Relaxed surfaces of SbY3Te2 (P-3m1)

Miller indices refer to the conventional cell with roughly a = 4.4 Å, c = 10.7 Å. A slab's termination, or an adsorbate's site, needn't be the most stable one. Unless it was free, the lattice is the bulk crystal's, which may come from another functional.

A (01-12) slab (5 Sb, 10 Te and 15 Y atoms), relaxed in r2SCAN+rVV10:
30
Lattice="4.3556 0 0 0 13.0493 0 0 0 27.6924" pbc="T T F"
Te 2.178 6.528 7.3
Sb 2.178 10.851 7.441
Te 2.178 2.215 7.501
Y 0 12.951 7.825
Y 0 4.435 7.944
Y 0 8.73 7.871
Y 2.178 6.528 10.452
Y 2.178 10.913 10.594
Y 2.178 2.158 10.706
Sb 0 0.006 10.763
Te 0 8.698 10.844
Te 0 4.382 10.894
Y 0 0.075 13.746
Sb 2.178 2.181 13.846
Te 2.178 6.529 13.813
Y 0 8.705 13.846
Y 0 4.287 13.947
Te 2.178 10.882 13.879
Te 0 8.713 16.849
Te 0 13.028 16.799
Sb 0 4.355 16.929
Y 2.178 2.203 16.986
Y 2.178 6.497 17.099
Y 2.178 10.883 17.241
Y 0 12.976 19.749
Y 0 8.68 19.821
Y 0 4.46 19.868
Te 2.178 2.146 20.191
Sb 2.178 6.56 20.251
Te 2.178 10.883 20.393

A (01-13) slab (5 Sb, 10 Te and 15 Y atoms), relaxed in r2SCAN+rVV10 with the first 11 atoms held:
30
Lattice="4.3556 0 0 -2.1778 15.5378 0 0 0 27.7444" pbc="T T F"
Y 2.178 11.89 11.907
Te 0 9.756 12.34
Y 2.178 7.578 12.82
Sb 0 5.494 13.199
Y 2.178 3.411 13.579
Te 0 1.233 14.059
Y 0 14.637 14.492
Te 2.178 12.503 14.925
Y 0 10.325 15.405
Sb 2.178 8.241 15.784
Y 0 6.158 16.164
Y 2.178 1.934 7.866
Sb 2.178 15.426 7.883
Te 2.178 11.215 8.722
Y 0 13.444 8.696
Y 0 9.195 9.509
Te 2.178 7 9.566
Y 0 4.838 10.27
Sb 2.178 2.745 10.662
Y 0 0.625 10.992
Te 0 14.028 11.569
Te 2.178 3.955 16.571
Y 0 1.806 17.146
Te 0 15.209 17.62
Y 2.178 12.99 17.822
Y 2.178 8.92 18.615
Sb 0 11.03 18.552
Y 2.178 4.548 19.447
Te 0 6.781 19.372
Te 0 2.586 20.091

A (01-14) slab (5 Sb, 10 Te and 15 Y atoms), relaxed in r2SCAN+rVV10:
30
Lattice="4.3556 0 0 0 18.4668 0 0 0 25.4544" pbc="T T F"
Te 2.178 4.941 7.554
Y 2.178 14.323 8.04
Sb 0 12.274 8.275
Y 0 3.111 8.526
Te 2.178 0.897 8.881
Y 2.178 10.431 9.373
Te 0 8.26 9.674
Y 0 17.347 9.915
Y 2.178 6.189 10.321
Sb 2.178 15.398 10.752
Y 0 13.339 11.246
Te 0 4.14 11.279
Y 2.178 1.955 11.918
Te 2.178 11.328 12.209
Sb 0 0 12.727
Y 0 9.233 12.727
Te 2.178 7.139 13.246
Y 2.178 16.512 13.537
Y 0 5.127 14.209
Te 0 14.327 14.175
Sb 2.178 3.069 14.703
Y 2.178 12.278 15.133
Y 0 1.12 15.54
Te 0 10.206 15.781
Y 2.178 8.036 16.082
Te 2.178 17.57 16.573
Y 0 15.356 16.928
Sb 0 6.192 17.179
Y 2.178 4.144 17.415
Te 2.178 13.526 17.9

A (01-13) slab (10 Sb, 20 Te and 30 Y atoms), relaxed in r2SCAN+rVV10 with the first 22 atoms held:
60
Lattice="8.7111 0 0 -2.1778 15.5378 0 0 0 28.2242" pbc="T T F"
Sb 0 0 11.96
Sb 4.356 0 11.96
Y 0 13.454 12.34
Y 4.356 13.454 12.34
Te 2.178 11.276 12.82
Te 6.533 11.276 12.82
Y 0 9.142 13.253
Y 4.356 9.142 13.253
Te 2.178 7.009 13.686
Te 6.533 7.009 13.686
Y 0 4.831 14.166
Y 4.356 4.831 14.166
Sb 2.178 2.747 14.545
Sb 6.533 2.747 14.545
Y 0 0.664 14.925
Y 4.356 0.664 14.925
Te 0 14.024 15.405
Te 4.356 14.024 15.405
Y 2.178 11.89 15.838
Y 6.533 11.89 15.838
Te 0 9.756 16.271
Te 4.356 9.756 16.271
Te 2.18 5.636 7.618
Te 6.535 1.482 8.31
Te 2.176 1.528 8.415
Y -0.046 3.713 8.351
Y 4.401 3.71 8.351
Y 2.183 14.887 9.119
Y 6.528 14.88 9.12
Sb 0.006 12.761 9.194
Sb 4.349 12.753 9.189
Y 2.179 10.776 9.926
Y 6.532 10.804 9.927
Te -0.028 8.541 10.115
Te 4.384 8.539 10.119
Y 2.176 6.43 10.58
Y 6.535 6.339 10.651
Te 0.029 4.27 11.21
Te 4.327 4.271 11.21
Y 6.533 2.081 11.533
Y 2.178 2.072 11.563
Y 2.176 7.618 16.813
Y 6.535 7.606 16.752
Sb 0.011 5.484 17.111
Sb 4.345 5.489 17.109
Y 2.181 3.36 17.418
Y 6.53 3.409 17.609
Te 4.337 1.21 18.146
Te 0.019 1.218 18.156
Y -0.011 14.563 18.241
Y 4.367 14.589 18.242
Te 6.528 12.539 19.03
Te 2.183 12.59 19.044
Y 0.072 10.334 19.136
Y 4.283 10.33 19.136
Sb 6.534 8.449 19.841
Y -0.152 6.298 19.933
Y 4.506 6.299 19.933
Sb 2.177 8.275 19.968
Te 6.532 4.183 20.651

A (02-27) slab (9 Sb, 18 Te and 27 Y atoms), relaxed in r2SCAN+rVV10 with the first 24 atoms held:
54
Lattice="4.3556 0 0 -2.1778 33.9214 0 0 0 27.6796" pbc="T T F"
Te 0 10.056 11.742
Sb 2.178 21.365 11.739
Te 0 32.674 11.737
Y 0 19.316 12.277
Y 2.178 30.579 12.331
Y 2.178 7.921 12.386
Sb 0 5.872 12.923
Te 2.178 17.181 12.921
Te 0 28.485 12.926
Y 2.178 3.824 13.461
Y 0 15.087 13.515
Y 2.178 26.35 13.57
Te 0 1.689 14.105
Te 2.178 12.992 14.11
Sb 0 24.301 14.107
Y 2.178 22.252 14.645
Y 0 33.515 14.699
Y 0 10.857 14.754
Sb 2.178 8.808 15.291
Te 0 20.117 15.289
Te 2.178 31.421 15.294
Y 0 6.76 15.829
Y 2.178 18.023 15.883
Y 0 29.286 15.938
Y 2.178 2.019 7.869
Sb 2.178 33.866 7.978
Y 0 31.932 8.896
Y 2.178 20.331 9.029
Sb 0 18.301 9.216
Te 2.178 29.694 9.179
Y 0 4.877 10.052
Y 2.178 16.356 10.117
Y 0 27.723 10.136
Te 0 14.155 10.371
Te 2.178 25.549 10.385
Sb 2.178 2.904 10.648
Y 0 0.827 11.039
Y 0 23.452 11.226
Y 2.178 12.214 11.343
Te 2.178 4.565 16.429
Te 0 15.944 16.57
Sb 2.178 27.334 16.687
Y 2.178 13.744 16.929
Y 0 25.241 16.877
Y 0 2.361 17.232
Te 2.178 0.362 17.631
Sb 0 11.844 17.834
Te 2.178 23.149 17.799
Y 2.178 9.758 18.053
Y 0 20.917 18.095
Te 2.178 18.999 18.82
Te 0 7.661 18.962
Y 2.178 5.445 19.234
Te 0 3.557 20.039
